Relaxed point defects in HfCoN2 (P3m1)

Each is one defect in a periodic cell, named by the atoms that it adds and removes. Nearby atoms may have rearranged, and its site needn't be the most stable one. Unless it was free, the lattice is the bulk crystal's, which may come from another functional.

Cu in place of one Co atom (Co15CuHf16N32, net moment 2.9 μB), relaxed in r2SCAN:
64
Lattice="-6.4679 5.5739 5.1297 -6.4679 -5.5739 -5.1297 6.4679 -5.5963 5.1541" pbc="T T T"
Cu -4.838 -4.646 -2.976
N -3.24 -7.443 -1.101
N -1.609 -4.651 -1.099
N -9.689 -1.856 -1.11
N -6.466 -1.859 -1.103
N -3.228 -1.859 -1.103
N -4.848 -4.644 -1.045
Hf -1.611 -8.383 -0.113
Hf -6.453 -5.586 -0.11
Hf -3.242 -5.586 -0.111
Hf -8.083 -2.797 -0.09
Hf -4.847 -2.803 -0.104
Hf -1.61 -2.797 -0.09
N -0.051 -9.265 1.243
N 0.006 -3.715 1.245
N -11.315 -0.974 1.207
N -4.847 -6.502 1.263
N -1.619 -6.494 1.259
N -6.469 -3.704 1.264
N -3.226 -3.704 1.264
N -8.083 -0.912 1.253
N -4.847 -0.91 1.254
N -1.611 -0.913 1.254
Co -3.224 -7.455 2.143
Co -0.01 -7.456 2.148
Co -1.623 -4.676 2.14
Co 1.621 -4.661 2.14
Co -9.705 -1.887 2.129
Co -6.463 -1.868 2.136
Co -3.232 -1.868 2.136
Co 0.011 -1.888 2.129
Co -8.087 0.942 2.126
Co -4.847 0.913 2.126
Co -1.608 0.943 2.126
Co -4.848 -4.665 2.151
N -1.615 -4.671 4.04
N 1.621 -4.667 4.043
N 4.857 -4.672 4.04
N -6.455 -1.872 4.037
N -3.239 -1.872 4.037
N 0.013 -1.868 4.029
N -4.847 0.907 4.023
N -1.618 0.923 4.031
N -6.473 3.719 4.021
N -4.847 -4.661 4.058
Hf -1.616 -2.81 5.017
Hf -6.465 -0.015 5.046
Hf -3.229 -0.015 5.046
Hf -4.847 2.781 5.008
Hf -6.448 -5.598 5.094
Hf -3.246 -5.599 5.091
Hf -0.001 -5.601 5.057
Hf 3.243 -5.601 5.057
Hf -4.847 -2.815 5.083
Hf 1.621 -2.812 5.057
N -3.175 -3.691 6.373
N 0.006 -3.716 6.389
N 3.235 -3.716 6.389
N -4.847 -0.926 6.396
N -1.607 -0.92 6.388
N -3.232 1.859 6.375
Co -3.217 -1.882 7.278
Co -0.003 -1.881 7.273
Co -1.604 0.898 7.271

Cu in place of one Hf atom (Co16CuHf15N32, net moment 0.8 μB), relaxed in r2SCAN:
64
Lattice="-6.4679 5.5739 5.1297 -6.4679 -5.5739 -5.1297 6.4679 -5.5963 5.1541" pbc="T T T"
N -4.754 -6.53 -3.73
Co -4.968 -4.767 -3.019
N -3.206 -7.453 -1.057
N -4.843 -4.65 -1.109
N -1.605 -4.641 -1.079
N -9.71 -1.852 -1.096
N -6.464 -1.852 -1.082
N -3.217 -1.853 -1.096
Hf -3.212 -5.591 -0.082
Hf -8.092 -2.79 -0.09
Hf -4.837 -2.793 -0.093
Hf -1.574 -2.757 -0.1
Hf -1.576 -8.453 -0.049
N -4.846 -6.506 1.247
N -6.463 -3.704 1.237
N -1.621 -6.474 1.288
N -3.228 -3.703 1.259
N 0.002 -3.652 1.262
N -8.074 -0.924 1.277
N -4.852 -0.924 1.277
N 0 -9.189 1.401
N -1.709 -0.948 1.405
Co -4.828 -4.651 2.121
Co 0.002 -1.735 2.105
Co -1.501 0.795 2.12
Co -8.107 0.927 2.145
Co -4.823 0.925 2.145
Co -3.226 -7.463 2.153
Co 0.006 -7.391 2.183
Co -1.614 -4.636 2.164
Co 1.624 -4.632 2.162
Co -9.662 -1.911 2.179
Co -6.463 -1.894 2.16
Co -3.268 -1.909 2.178
N -4.761 -4.623 3.982
N 4.771 -4.627 3.982
N 0.004 -1.879 4.029
N -1.615 0.925 4.018
N -6.466 3.654 3.968
N -1.616 -4.675 4.068
N 1.622 -4.674 4.066
N -6.464 -1.875 4.067
N -3.252 -1.878 4.071
N -4.854 0.933 4.05
Cu -6.461 -5.568 4.176
Hf -1.622 -2.806 5.044
Hf 1.63 -2.806 5.044
Hf -3.249 -0.015 5.048
Hf 0.006 -0.019 5.042
Hf -4.888 2.824 5.031
Hf -3.279 -5.593 5.063
Hf 0.002 -5.599 5.092
Hf 3.281 -5.593 5.052
Hf -4.881 -2.875 5.082
Hf -6.463 -0.019 5.068
N -3.251 -3.738 6.413
N 0.005 -3.728 6.404
N 3.26 -3.742 6.412
N -4.837 -0.9 6.416
N -1.613 -0.931 6.376
N -3.231 1.869 6.389
Co -3.231 -1.886 7.282
Co 0.004 -1.917 7.256
Co -1.627 0.922 7.25

Cu in place of one N atom (Co16CuHf16N31, net moment 0.2 μB), relaxed in r2SCAN:
64
Lattice="-6.4679 5.5739 5.1297 -6.4679 -5.5739 -5.1297 6.4679 -5.5963 5.1541" pbc="T T T"
Co -4.461 -4.903 -2.988
Cu -6.468 -3.771 -2.368
N -4.894 -4.63 -1.154
N -1.628 -4.645 -1.152
N -6.468 -1.881 -1.17
N -3.22 -7.455 -1.106
N -9.692 -1.875 -1.144
N -3.244 -1.875 -1.144
Hf -1.679 -8.347 -0.076
Hf -3.243 -5.57 -0.121
Hf -8.093 -2.78 -0.064
Hf -4.843 -2.78 -0.064
Hf -1.626 -2.807 -0.109
N -4.845 -6.488 1.244
N -1.64 -6.453 1.196
N -6.468 -3.698 1.238
N -3.243 -3.701 1.228
N 0 -3.71 1.193
N -11.293 -0.959 1.22
N -1.643 -0.959 1.22
N -8.07 -0.92 1.196
N -4.866 -0.92 1.196
Co -3.25 -7.455 2.109
Co 0 -7.09 2.121
Co -4.855 -4.652 2.149
Co -1.604 -4.646 2.087
Co 1.604 -4.646 2.087
Co -9.686 -1.871 2.109
Co -6.468 -1.888 2.145
Co -3.25 -1.871 2.109
Co 0 -1.912 2.107
Co -2.007 0.671 2.142
Co -8.074 0.906 2.074
Co -4.862 0.906 2.074
N -1.611 -4.652 3.992
N 1.611 -4.652 3.992
N -3.248 -1.881 4.024
N 0 -1.853 4.015
N -4.84 0.929 3.978
N -1.574 0.944 3.976
N -6.468 3.741 4.014
N -4.895 -4.646 4.076
N 4.895 -4.646 4.076
N -6.468 -1.921 4.067
Hf -3.214 -5.605 4.952
Hf 0 -5.609 5.026
Hf 3.214 -5.605 4.952
Hf -1.594 -2.812 5.037
Hf 1.594 -2.812 5.037
Hf -6.468 0.005 4.956
Hf -3.225 0.004 5.008
Hf -4.842 2.767 5.02
Hf -4.789 -2.773 5.053
Hf 0 -0.033 5.096
N -4.828 -0.879 6.326
N -3.203 -3.725 6.363
N 0 -3.724 6.353
N 3.203 -3.725 6.363
N -1.623 -0.914 6.374
N -3.225 1.873 6.357
Co -3.218 -1.881 7.239
Co 0 -1.888 7.251
Co -1.613 0.922 7.278
Hf 0 -0.091 10.207
